Hexagonal YH2Cl from first principles

The formula and the starting structure were drawn at random, so another structure may well be more stable.

Method
The geometry is from PBE (VASP, 520 eV cutoff) under symmetry constraints. Single-point runs followed with G0W0@PBE (ABINIT) and r2SCAN (GPAW). Values from the machine-learned potential PET-OMAD-S follow a separate relaxation.

Computing times, on virtual CPUs of a shared server
Method | k-points | One run
PBE (VASP) | 12×12×7 | not given
r2SCAN (GPAW) | 12×12×7 | 2.9 min on 2 CPUs
PBE0 (Quantum ESPRESSO) | 6×6×4 | not given
G0W0@PBE (ABINIT) | 5×5×3 | not given
PET-OMAD-S | n/a | under 1 s on 1 CPU
One run is the wall time to compute the 4-atom cell from scratch, at fixed geometry with those k-points, plus any analysis of its bands, orbitals and charges, which differs between methods.

The G0W0@PBE k-mesh misses a band edge, which was reached by a step of 0.16 eV along the PBE bands.

Properties
Property | Method and value
Band gap (eV) | PBE gives 0.31, G0W0@PBE gives 1.59, r2SCAN gives 0.69
Formation energy (eV/atom) | PBE gives −1.093, PET-OMAD-S gives −1.142
Volume per atom (Å³) | PBE gives 16.94, PET-OMAD-S gives 16.29
Bulk modulus (GPa) | PBE gives 56, PET-OMAD-S gives 61
Harmonic-mean electron mass (m_e) | PBE gives 0.655, r2SCAN gives 0.645
Shear modulus (GPa) | PBE gives 24, PET-OMAD-S gives 26

In PBE the gap is indirect; the valence edge is mainly H s; the conduction edge is mainly Y d.

Stability
At 0 K, PBE finds no imaginary vibration at the zone centre, though local-orbital PBEsol in the program SIESTA finds it unstable, with imaginary vibration at the zone centre (down to 40i cm⁻¹).

Structure
The crystal is hexagonal (P6/mmm). Its primitive cell in POSCAR format:
YH2Cl
1.0
3.8504 0 0
-1.9252 3.3346 0
0 0 5.277
H Cl Y
2 1 1
Direct
0.3333 0.6667 0.5
0.6667 0.3333 0.5
0 0 0
0 0 0.5

Y has 2 Cl at 2.64 and 6 H at 2.22 Å.